Relaxed structures from a DFT study of Sb on C's site in SiC (P63mc)

They can include metastable forms and reference structures, such as a clean host or a free molecule. Learned potentials proposed many of the starting structures, and made any amorphous part.

A periodic cell (C47SbSi48, net moment 1 μB), relaxed in HSE06:
96
Lattice="0 0 10.0772 9.2335 5.3309 0 0 10.6619 0" pbc="T T T"
Si 3.096 5.342 0.002
Si 1.544 7.979 0.003
Si 4.603 8.006 0.002
Si 6.144 10.673 0.003
Si 4.636 13.336 0.002
Si 7.697 13.31 0.002
C 1.587 2.692 1.799
C 7.647 8.024 1.796
C 0.002 10.606 1.796
C 4.628 2.672 1.886
C 0.001 5.322 1.89
C 3.09 5.336 1.886
C 6.163 5.334 1.891
C 1.54 7.983 1.886
C 4.607 8.003 1.886
C 3.072 10.666 1.89
C 6.146 10.668 1.886
C 7.696 13.314 1.886
Si -0.001 1.776 2.11
Si 3.091 1.784 2.507
Si 1.552 4.449 2.507
Si 4.624 4.446 2.52
Si 0.001 7.098 2.521
Si 3.078 7.106 2.522
Si 6.143 7.116 2.507
Si 1.539 9.757 2.506
Si 4.609 9.778 2.521
Si 7.681 9.78 2.506
Si 6.155 12.438 2.522
Si 7.696 15.088 2.507
C 4.63 4.449 4.411
C 1.587 4.519 4.409
C 0.001 7.092 4.41
C 3.076 7.104 4.407
C 6.06 7.112 4.406
Sb 9.216 7.1 4.44
C 1.587 9.689 4.405
C 4.603 9.781 4.411
C 7.646 9.856 4.404
C 3.169 12.441 4.408
C 6.152 12.439 4.407
C 7.652 15.019 4.407
Si 6.158 5.331 5.039
Si 3.122 5.37 5.041
Si 1.553 7.94 5.041
Si 4.561 8.015 5.043
Si 3.077 10.66 5.041
Si 6.115 10.701 5.041
Si 9.232 10.661 5.04
Si 4.673 13.345 5.041
Si 7.683 13.268 5.043
Si 1.884 2.863 5.184
Si 7.326 8.211 5.194
Si 0.004 10.239 5.192
C 0 5.329 6.924
C 3.092 5.34 6.927
C 6.16 5.332 6.923
C 1.544 7.975 6.927
C 4.599 8.002 6.928
C 3.077 10.661 6.925
C 6.14 10.676 6.927
C 4.634 13.333 6.927
C 7.692 13.308 6.928
C 1.59 2.694 7.008
C 7.644 8.027 7.013
C 0.003 10.601 7.012
Si 0.004 3.562 7.558
Si 3.131 3.583 7.586
Si 1.552 6.209 7.563
Si 4.622 6.235 7.559
Si 7.691 6.215 7.56
Si 0.002 8.821 7.585
Si 3.069 8.877 7.56
Si 6.102 8.918 7.585
Si 1.549 11.547 7.557
Si 7.685 11.544 7.559
Si 4.616 11.564 7.563
Si 6.173 14.21 7.559
C 0.005 3.558 9.441
C 7.695 6.218 9.443
C 1.545 11.551 9.441
C 3.127 3.581 9.451
C 1.548 6.207 9.456
C 4.63 6.232 9.454
C 0.006 8.834 9.451
C 3.068 8.888 9.455
C 6.115 8.913 9.452
C 7.694 11.538 9.454
C 4.611 11.562 9.456
C 6.174 14.219 9.454
Si 1.581 2.688 10.009
Si 7.658 8.02 10.007
Si 0.003 10.617 10.007
Si 0.003 5.326 10.075
Si 6.163 5.334 10.075
Si 3.076 10.665 10.075

A periodic cell (C47SbSi48, charge -1), relaxed in HSE06:
96
Lattice="0 0 10.0772 9.2335 5.3309 0 0 10.6619 0" pbc="T T T"
Si 3.098 5.343 0
Si 1.545 7.981 0
Si 6.146 10.673 0
Si 4.638 13.337 0.001
C 1.586 2.692 1.802
C 7.65 8.024 1.796
C 0.003 10.607 1.796
C 4.628 2.672 1.885
C 0.003 5.323 1.885
C 3.09 5.335 1.885
C 6.162 5.333 1.885
C 1.541 7.984 1.885
C 4.608 8.003 1.884
C 3.073 10.667 1.885
C 6.147 10.668 1.885
C 7.697 13.315 1.885
Si 0 1.776 2.137
Si 1.551 4.449 2.51
Si 4.625 4.446 2.522
Si 0.002 7.097 2.522
Si 3.079 7.107 2.527
Si 6.144 7.114 2.51
Si 1.54 9.759 2.507
Si 4.608 9.779 2.522
Si 7.684 9.78 2.507
Si 3.09 12.444 2.51
Si 6.156 12.439 2.527
Si 7.695 15.09 2.51
C 4.63 4.449 4.411
C 1.582 4.519 4.407
C 0.002 7.088 4.408
C 3.074 7.104 4.41
C 6.056 7.106 4.4
C 1.596 9.693 4.398
C 4.6 9.785 4.408
C 7.653 9.862 4.397
C 3.167 12.437 4.407
C 6.151 12.437 4.41
C 7.645 15.019 4.402
Sb 9.191 7.085 4.464
Si 6.158 5.332 5.036
Si 3.122 5.365 5.044
Si 1.547 7.949 5.046
Si 4.567 8.02 5.05
Si 3.076 10.659 5.039
Si 6.119 10.69 5.046
Si 9.23 10.661 5.039
Si 4.668 13.346 5.043
Si 7.691 13.271 5.049
Si 1.881 2.862 5.184
Si 7.286 8.234 5.21
Si 0.003 10.194 5.209
C 0 5.328 6.926
C 3.091 5.34 6.928
C 6.162 5.333 6.923
C 1.55 7.971 6.929
C 4.594 8 6.932
C 3.076 10.661 6.926
C 6.139 10.683 6.93
C 4.633 13.333 6.928
C 7.687 13.306 6.931
C 1.589 2.694 7.009
C 7.648 8.027 7.02
C 0.004 10.605 7.019
Si 1.543 0.89 7.554
Si 0.005 3.554 7.555
Si 3.129 3.582 7.574
Si 1.556 6.209 7.563
Si 4.619 6.239 7.554
Si 7.699 6.221 7.559
Si 0.003 8.819 7.565
Si 3.071 8.872 7.557
Si 6.1 8.919 7.564
Si 7.681 11.549 7.557
Si 4.618 11.567 7.563
Si 6.176 14.207 7.555
C 0.008 3.559 9.441
C 3.129 3.582 9.448
C 7.695 6.218 9.444
C 0.009 8.835 9.445
C 6.118 8.915 9.445
C 1.548 11.553 9.441
C 1.549 6.208 9.456
C 4.631 6.233 9.451
C 3.071 8.891 9.454
C 7.697 11.539 9.454
C 4.613 11.563 9.456
C 6.176 14.219 9.452
Si 1.581 2.688 10.01
Si 7.66 8.02 10.005
Si 0.005 10.618 10.005
Si 0.005 5.327 10.073
Si 6.164 5.334 10.072
Si 4.607 8.008 10.076
Si 3.077 10.667 10.072
Si 7.7 13.311 10.076

A periodic cell (C47SbSi48, charge +3, net moment 2 μB), relaxed in HSE06:
96
Lattice="0 0 10.0772 9.2335 5.3309 0 0 10.6619 0" pbc="T T T"
Si 6.157 5.331 0.002
Si 1.546 7.979 0.008
Si 4.601 8 0.006
Si 6.145 10.676 0.006
Si 7.691 13.31 0.008
C 1.604 2.703 1.783
C 7.658 8.023 1.811
C 0.005 10.618 1.815
C 4.632 2.674 1.883
C 0.003 5.328 1.895
C 3.094 5.339 1.883
C 6.164 5.335 1.898
C 1.541 7.988 1.89
C 4.613 8.003 1.889
C 3.077 10.665 1.895
C 6.15 10.667 1.889
C 7.699 13.32 1.89
Si 0.029 1.796 2.042
Si 4.623 4.446 2.509
Si 1.558 4.458 2.481
Si 0.002 7.105 2.514
Si 3.081 7.112 2.504
Si 6.145 7.114 2.494
Si 1.544 9.76 2.494
Si 4.615 9.775 2.513
Si 7.686 9.784 2.492
Si 3.1 12.446 2.48
Si 6.16 12.438 2.504
Si 7.694 15.091 2.497
C 4.622 4.445 4.407
C 1.569 4.498 4.397
C 3.073 7.114 4.396
C 6.089 7.108 4.407
Sb 9.225 7.099 4.375
C 1.564 9.726 4.406
C 4.608 9.773 4.411
C 7.667 9.817 4.405
C 3.139 12.434 4.396
C 6.157 12.428 4.396
C 9.229 12.43 4.412
C 7.661 15.041 4.409
Si 3.122 5.377 5.04
Si 4.551 8.012 5.047
Si 6.104 10.698 5.05
Si 4.678 13.342 5.04
Si 7.675 13.263 5.047
Si 6.143 5.322 5.054
Si 1.544 7.935 5.05
Si 3.084 10.655 5.054
Si 9.232 10.671 5.054
Si 1.938 2.897 5.199
Si 7.31 8.205 5.225
Si 9.221 15.56 5.228
C -0.001 5.333 6.925
C 3.085 5.338 6.917
C 6.151 5.326 6.926
C 1.538 7.983 6.928
C 4.603 8 6.927
C 3.08 10.658 6.925
C 6.145 10.665 6.927
C 4.628 13.328 6.917
C 7.692 13.311 6.927
C 1.562 2.677 6.981
C 7.647 8.018 7.013
C 9.23 15.934 7.018
Si 3.143 3.59 7.591
Si 1.544 6.21 7.569
Si 4.621 6.229 7.569
Si 7.669 6.202 7.575
Si 3.067 8.881 7.571
Si 6.094 8.917 7.614
Si 9.226 8.912 7.569
Si 1.559 11.527 7.569
Si 7.687 11.541 7.571
Si 4.613 11.557 7.569
Si 9.232 14.144 7.617
Si 6.167 14.212 7.569
C 0.004 3.556 9.443
C 3.124 3.579 9.441
C 7.694 6.218 9.45
C 1.543 11.551 9.444
C 1.545 6.209 9.455
C 4.627 6.229 9.455
C 0.002 8.837 9.468
C 3.068 8.887 9.457
C 6.116 8.909 9.465
C 7.692 11.54 9.457
C 4.612 11.559 9.455
C 6.171 14.218 9.455
Si 1.587 2.693 9.992
Si 7.659 8.018 10.003
Si 0.001 10.62 10.005
Si 0.002 5.331 10.076
Si 3.093 5.346 10.075
Si 3.079 10.662 10.076
Si 4.638 13.331 10.075

A periodic cell (C47SbSi48, charge +2, net moment 1 μB), relaxed in DD-RSH-CAM:
96
Lattice="0 0 10.0772 9.2335 5.3309 0 0 10.6619 0" pbc="T T T"
Si 0.003 5.328 -0.001
Si 3.096 5.344 0.005
Si 6.16 5.332 0.001
Si 1.545 7.978 0.005
Si 4.601 8.003 0.003
Si 6.144 10.675 0.004
Si 4.638 13.335 0.005
Si 7.694 13.309 0.004
C 1.593 2.696 1.792
C 7.645 8.023 1.793
C -0.001 10.604 1.794
C 0.003 5.324 1.895
C 3.091 5.339 1.887
C 6.163 5.334 1.897
C 1.539 7.986 1.889
C 4.609 8.004 1.886
C 3.074 10.667 1.894
C 6.148 10.665 1.888
C 4.631 13.333 1.887
C 7.697 13.314 1.887
Si 0.005 1.779 2.06
Si 3.094 1.787 2.496
Si 4.622 4.445 2.515
Si 1.557 4.451 2.497
Si 0.001 7.101 2.515
Si 3.079 7.11 2.509
Si 6.142 7.115 2.495
Si 1.537 9.762 2.49
Si 4.611 9.776 2.514
Si 7.685 9.776 2.489
Si 6.158 12.436 2.509
Si 7.694 15.086 2.497
Sb 0.003 1.775 4.386
C 4.623 4.446 4.41
C 1.592 4.521 4.407
C 3.073 7.124 4.399
C 6.068 7.107 4.406
C 1.557 9.736 4.404
C 4.606 9.776 4.411
C 7.672 9.806 4.404
C 3.166 12.445 4.406
C 6.162 12.422 4.399
C 9.231 12.427 4.411
C 7.647 15.021 4.407
Si 0.011 5.332 5.049
Si 6.143 5.321 5.05
Si 3.117 5.382 5.04
Si 1.542 7.942 5.045
Si 4.548 8.016 5.044
Si 3.08 10.67 5.049
Si 6.108 10.692 5.046
Si 4.677 13.336 5.04
Si 7.674 13.257 5.043
Si 1.888 2.873 5.196
Si 7.312 8.182 5.213
Si 9.198 15.575 5.211
C 0.003 5.332 6.924
C 3.093 5.343 6.924
C 6.154 5.329 6.925
C 1.54 7.985 6.925
C 4.605 8.004 6.926
C 3.08 10.662 6.924
C 6.148 10.666 6.925
C 4.635 13.332 6.923
C 7.695 13.311 6.926
C 1.597 2.698 7.013
C 7.652 8.018 7.008
C 9.232 15.939 7.011
Si 0.009 3.575 7.567
Si 3.138 3.588 7.603
Si 1.55 6.21 7.566
Si 4.622 6.23 7.567
Si 7.673 6.203 7.572
Si 0.001 8.817 7.608
Si 3.068 8.886 7.567
Si 6.099 8.917 7.607
Si 1.562 11.544 7.566
Si 7.692 11.539 7.567
Si 4.615 11.562 7.566
Si 6.169 14.212 7.567
C 0.004 3.556 9.443
C 7.695 6.218 9.446
C 1.544 11.551 9.443
C 3.131 3.583 9.456
C 1.548 6.208 9.456
C 4.629 6.232 9.456
C 0.004 8.833 9.457
C 3.068 8.888 9.456
C 6.115 8.911 9.456
C 7.693 11.538 9.456
C 4.613 11.562 9.456
C 6.174 14.218 9.456
Si 1.587 2.692 10.003
Si 7.657 8.02 10.003
Si 0.002 10.615 10.004
Si 3.077 10.665 10.076

A periodic cell (C47SbSi48, charge +1), relaxed in DD-RSH-CAM:
96
Lattice="0 0 10.0772 9.2335 5.3309 0 0 10.6619 0" pbc="T T T"
Si 0.002 5.325 0.001
Si 3.095 5.341 0.006
Si 6.162 5.333 0.001
Si 1.542 7.977 0.005
Si 4.601 8.005 0.005
Si 3.074 10.665 0.001
Si 6.141 10.673 0.005
Si 4.635 13.335 0.006
Si 7.695 13.308 0.005
C 1.589 2.693 1.798
C 7.645 8.024 1.797
C 0 10.604 1.797
C 4.629 2.673 1.887
C 0 5.321 1.895
C 3.091 5.337 1.887
C 6.164 5.335 1.895
C 1.539 7.981 1.887
C 4.605 8.004 1.886
C 3.07 10.666 1.895
C 6.143 10.668 1.887
C 7.696 13.312 1.886
Si 9.232 7.107 2.089
Si 3.093 1.786 2.503
Si 1.555 4.449 2.503
Si 4.624 4.446 2.518
Si -0.001 7.098 2.519
Si 3.077 7.107 2.517
Si 6.139 7.117 2.503
Si 1.537 9.753 2.503
Si 4.608 9.777 2.519
Si 7.677 9.781 2.503
Si 6.155 12.438 2.517
Si 7.695 15.084 2.503
Sb 0.001 1.777 4.403
C 4.628 4.448 4.412
C 1.593 4.519 4.41
C 0 7.094 4.412
C 3.079 7.107 4.404
C 6.062 7.117 4.41
C 1.58 9.686 4.41
C 4.605 9.78 4.412
C 7.639 9.851 4.41
C 3.172 12.446 4.41
C 6.156 12.439 4.404
C 7.656 15.018 4.41
Si 0.001 5.331 5.042
Si 6.156 5.33 5.042
Si 3.123 5.377 5.039
Si 1.558 7.934 5.039
Si 4.556 8.012 5.039
Si 3.079 10.661 5.042
Si 6.112 10.708 5.038
Si 4.68 13.342 5.039
Si 7.678 13.266 5.039
Si 1.88 2.861 5.18
Si 7.356 8.193 5.18
Si 0.002 10.269 5.18
C 0.001 5.329 6.923
C 3.095 5.341 6.926
C 6.158 5.331 6.923
C 1.541 7.976 6.927
C 4.601 8.005 6.927
C 3.077 10.663 6.923
C 6.14 10.672 6.926
C 4.635 13.336 6.926
C 7.695 13.308 6.927
C 1.594 2.696 7.006
C 7.641 8.027 7.006
C 0.001 10.599 7.005
Si 0.002 3.57 7.561
Si 3.134 3.585 7.6
Si 1.549 6.207 7.564
Si 4.625 6.232 7.564
Si 7.682 6.211 7.56
Si 0.002 8.822 7.601
Si 3.065 8.884 7.564
Si 6.104 8.916 7.601
Si 1.555 11.542 7.561
Si 7.689 11.538 7.564
Si 4.612 11.563 7.564
Si 6.172 14.215 7.564
C 0.002 3.556 9.441
C 7.696 6.219 9.441
C 1.542 11.55 9.441
C 3.125 3.58 9.456
C 1.547 6.206 9.456
C 4.628 6.231 9.456
C 0.003 8.834 9.456
C 3.066 8.887 9.456
C 6.113 8.911 9.456
C 7.692 11.537 9.456
C 4.61 11.562 9.456
C 6.173 14.218 9.456
Si 1.58 2.688 10.011
Si 7.656 8.019 10.011
Si 0.001 10.616 10.011

A periodic cell (C47SbSi48, net moment 1 μB), relaxed in DD-RSH-CAM:
96
Lattice="0 0 10.0772 9.2335 5.3309 0 0 10.6619 0" pbc="T T T"
Si 3.096 5.343 0.003
Si 1.544 7.978 0.003
Si 4.603 8.005 0.003
Si 6.143 10.674 0.003
Si 4.637 13.336 0.003
Si 7.696 13.309 0.002
C 1.587 2.692 1.798
C 7.647 8.024 1.794
C 0.002 10.605 1.794
C 4.627 2.671 1.886
C 0.001 5.323 1.891
C 3.089 5.335 1.886
C 6.162 5.334 1.891
C 1.54 7.984 1.887
C 4.608 8.002 1.886
C 3.072 10.665 1.891
C 6.146 10.668 1.887
C 7.696 13.315 1.886
Si 9.232 7.106 2.113
Si 3.089 1.784 2.507
Si 1.551 4.447 2.507
Si 4.623 4.445 2.52
Si 0 7.098 2.521
Si 3.078 7.106 2.521
Si 6.143 7.116 2.507
Si 1.538 9.757 2.506
Si 4.609 9.777 2.521
Si 7.681 9.779 2.506
Si 6.155 12.439 2.521
Si 7.696 15.089 2.507
C 4.631 4.45 4.411
C 1.587 4.521 4.409
C 0.001 7.092 4.411
C 3.076 7.103 4.405
C 6.059 7.112 4.406
Sb 9.212 7.097 4.423
C 1.588 9.687 4.405
C 4.604 9.781 4.412
C 7.645 9.858 4.404
C 3.171 12.44 4.409
C 6.152 12.44 4.405
C 7.651 15.018 4.407
Si 6.158 5.332 5.039
Si 3.123 5.37 5.041
Si 1.555 7.939 5.041
Si 4.559 8.014 5.043
Si 3.077 10.66 5.041
Si 6.115 10.703 5.041
Si 9.232 10.661 5.041
Si 4.674 13.345 5.041
Si 7.681 13.267 5.043
Si 1.888 2.865 5.185
Si 7.325 8.213 5.194
Si 0.004 10.236 5.192
C 0 5.329 6.925
C 3.091 5.34 6.927
C 6.16 5.332 6.923
C 1.544 7.975 6.927
C 4.6 8.001 6.928
C 3.078 10.661 6.925
C 6.141 10.676 6.927
C 4.633 13.333 6.928
C 7.692 13.31 6.928
C 1.591 2.695 7.01
C 7.643 8.028 7.014
C 0.003 10.599 7.013
Si 0.004 3.562 7.557
Si 3.131 3.584 7.588
Si 1.552 6.21 7.563
Si 4.621 6.235 7.559
Si 7.691 6.216 7.558
Si 0.003 8.82 7.588
Si 3.07 8.877 7.56
Si 6.101 8.918 7.587
Si 1.549 11.547 7.556
Si 7.685 11.546 7.56
Si 4.616 11.563 7.564
Si 6.173 14.21 7.559
C 0.005 3.557 9.441
C 7.696 6.219 9.442
C 1.545 11.551 9.44
C 3.128 3.582 9.453
C 1.548 6.206 9.456
C 4.63 6.232 9.454
C 0.006 8.832 9.454
C 3.068 8.889 9.455
C 6.114 8.915 9.454
C 7.694 11.538 9.454
C 4.611 11.562 9.457
C 6.174 14.219 9.454
Si 1.581 2.689 10.008
Si 7.657 8.021 10.006
Si 0.003 10.616 10.006
Si 0.003 5.326 10.075
Si 6.163 5.334 10.075
Si 3.075 10.665 10.075

A periodic cell (C47SbSi48, charge -1), relaxed in DD-RSH-CAM:
96
Lattice="0 0 10.0772 9.2335 5.3309 0 0 10.6619 0" pbc="T T T"
Si 3.098 5.343 0
Si 1.545 7.981 0
Si 6.146 10.673 0
Si 4.638 13.337 0.001
Si 7.701 13.311 -0.001
C 1.587 2.692 1.801
C 7.649 8.024 1.795
C 0.003 10.606 1.795
C 4.628 2.672 1.885
C 0.003 5.323 1.885
C 3.09 5.335 1.885
C 6.162 5.333 1.886
C 1.541 7.984 1.885
C 4.608 8.003 1.885
C 3.073 10.667 1.885
C 6.147 10.668 1.885
C 7.697 13.315 1.885
Si -0.001 1.775 2.133
Si 1.55 4.449 2.51
Si 4.625 4.446 2.522
Si 0.002 7.097 2.523
Si 3.078 7.106 2.528
Si 6.144 7.114 2.51
Si 1.54 9.759 2.507
Si 4.608 9.779 2.523
Si 7.683 9.78 2.507
Si 3.09 12.444 2.51
Si 6.155 12.439 2.528
Si 7.695 15.09 2.51
C 4.631 4.45 4.411
C 1.582 4.52 4.407
C 0.002 7.089 4.408
C 3.074 7.103 4.41
C 6.055 7.107 4.401
C 1.596 9.692 4.398
C 4.601 9.784 4.409
C 7.652 9.863 4.398
C 3.168 12.436 4.407
C 6.15 12.437 4.41
C 7.645 15.018 4.402
Sb 9.194 7.087 4.462
Si 6.158 5.332 5.037
Si 3.122 5.365 5.044
Si 1.547 7.948 5.045
Si 4.566 8.019 5.049
Si 3.076 10.659 5.039
Si 6.119 10.692 5.045
Si 9.23 10.661 5.039
Si 4.668 13.347 5.043
Si 7.689 13.27 5.049
Si 1.885 2.864 5.186
Si 7.287 8.234 5.21
Si 0.004 10.194 5.208
C -0.001 5.328 6.926
C 3.091 5.34 6.928
C 6.162 5.333 6.923
C 1.549 7.971 6.929
C 4.594 7.999 6.931
C 3.076 10.661 6.926
C 6.139 10.683 6.929
C 4.632 13.332 6.928
C 7.687 13.306 6.931
C 1.588 2.693 7.011
C 7.647 8.028 7.02
C 0.004 10.604 7.02
Si 1.543 0.89 7.554
Si 0.005 3.555 7.555
Si 3.129 3.582 7.574
Si 1.556 6.21 7.563
Si 4.619 6.239 7.554
Si 7.699 6.22 7.559
Si 0.003 8.819 7.566
Si 3.072 8.872 7.557
Si 6.099 8.92 7.566
Si 7.681 11.549 7.556
Si 4.618 11.566 7.563
Si 6.175 14.206 7.555
C 0.008 3.559 9.441
C 3.13 3.582 9.447
C 7.695 6.218 9.444
C 0.009 8.834 9.446
C 6.117 8.916 9.445
C 1.548 11.553 9.441
C 1.55 6.208 9.456
C 4.631 6.234 9.452
C 3.071 8.89 9.454
C 7.697 11.539 9.454
C 4.613 11.563 9.457
C 6.176 14.219 9.452
Si 1.582 2.689 10.009
Si 7.659 8.021 10.004
Si 0.005 10.618 10.004
Si 0.005 5.327 10.072
Si 6.164 5.334 10.072
Si 4.606 8.008 10.076
Si 3.077 10.667 10.072

A periodic cell (C47SbSi48, charge +3, net moment 2 μB), relaxed in DD-RSH-CAM:
96
Lattice="0 0 10.0772 9.2335 5.3309 0 0 10.6619 0" pbc="T T T"
Si 6.157 5.331 0.002
Si 1.546 7.979 0.008
Si 4.601 8 0.006
Si 6.145 10.676 0.006
Si 7.691 13.31 0.008
C 1.605 2.704 1.783
C 7.657 8.023 1.812
C 0.005 10.617 1.816
C 4.632 2.674 1.882
C 0.003 5.328 1.895
C 3.094 5.339 1.882
C 6.164 5.335 1.898
C 1.542 7.988 1.89
C 4.613 8.003 1.889
C 3.077 10.665 1.895
C 6.149 10.667 1.889
C 7.699 13.319 1.89
Si 0.029 1.796 2.041
Si 4.623 4.446 2.509
Si 1.558 4.458 2.481
Si 0.002 7.105 2.515
Si 3.081 7.112 2.505
Si 6.144 7.114 2.495
Si 1.545 9.76 2.494
Si 4.615 9.776 2.513
Si 7.686 9.785 2.492
Si 3.101 12.446 2.48
Si 6.16 12.438 2.505
Si 7.694 15.09 2.498
C 4.622 4.445 4.407
C 1.57 4.501 4.397
C 3.073 7.115 4.396
C 6.085 7.107 4.407
Sb 9.224 7.098 4.378
C 1.565 9.725 4.406
C 4.608 9.773 4.411
C 7.667 9.818 4.405
C 3.142 12.434 4.396
C 6.158 12.428 4.396
C 9.229 12.43 4.412
C 7.658 15.039 4.409
Si 3.122 5.378 5.04
Si 4.551 8.013 5.047
Si 6.103 10.698 5.05
Si 4.679 13.341 5.04
Si 7.675 13.262 5.047
Si -0.001 5.34 5.054
Si 6.143 5.322 5.054
Si 1.544 7.935 5.05
Si 3.083 10.656 5.054
Si 1.936 2.896 5.196
Si 7.31 8.204 5.224
Si 9.219 15.56 5.226
C -0.001 5.333 6.925
C 3.085 5.339 6.917
C 6.151 5.326 6.926
C 1.538 7.983 6.928
C 4.603 8 6.927
C 3.08 10.658 6.925
C 6.145 10.665 6.927
C 4.628 13.327 6.917
C 7.692 13.311 6.928
C 1.562 2.677 6.981
C 7.647 8.018 7.014
C 9.23 15.934 7.019
Si 3.143 3.59 7.591
Si 1.544 6.21 7.569
Si 4.621 6.229 7.569
Si 7.669 6.201 7.575
Si 3.067 8.881 7.571
Si 6.095 8.917 7.614
Si 9.227 8.912 7.568
Si 1.56 11.527 7.568
Si 7.687 11.54 7.571
Si 4.613 11.557 7.569
Si 9.232 14.144 7.617
Si 6.167 14.212 7.569
C 0.004 3.556 9.444
C 3.124 3.58 9.44
C 1.544 11.552 9.444
C 1.546 6.21 9.455
C 4.627 6.23 9.455
C 7.694 6.218 9.45
C 0.002 8.836 9.469
C 3.068 8.887 9.458
C 6.116 8.909 9.466
C 7.692 11.54 9.458
C 4.612 11.559 9.455
C 6.171 14.218 9.455
Si 1.588 2.693 9.992
Si 7.66 8.018 10.003
Si 0.002 10.62 10.005
Si 0.002 5.331 10.076
Si 3.093 5.346 10.075
Si 3.08 10.662 10.076
Si 4.638 13.332 10.075
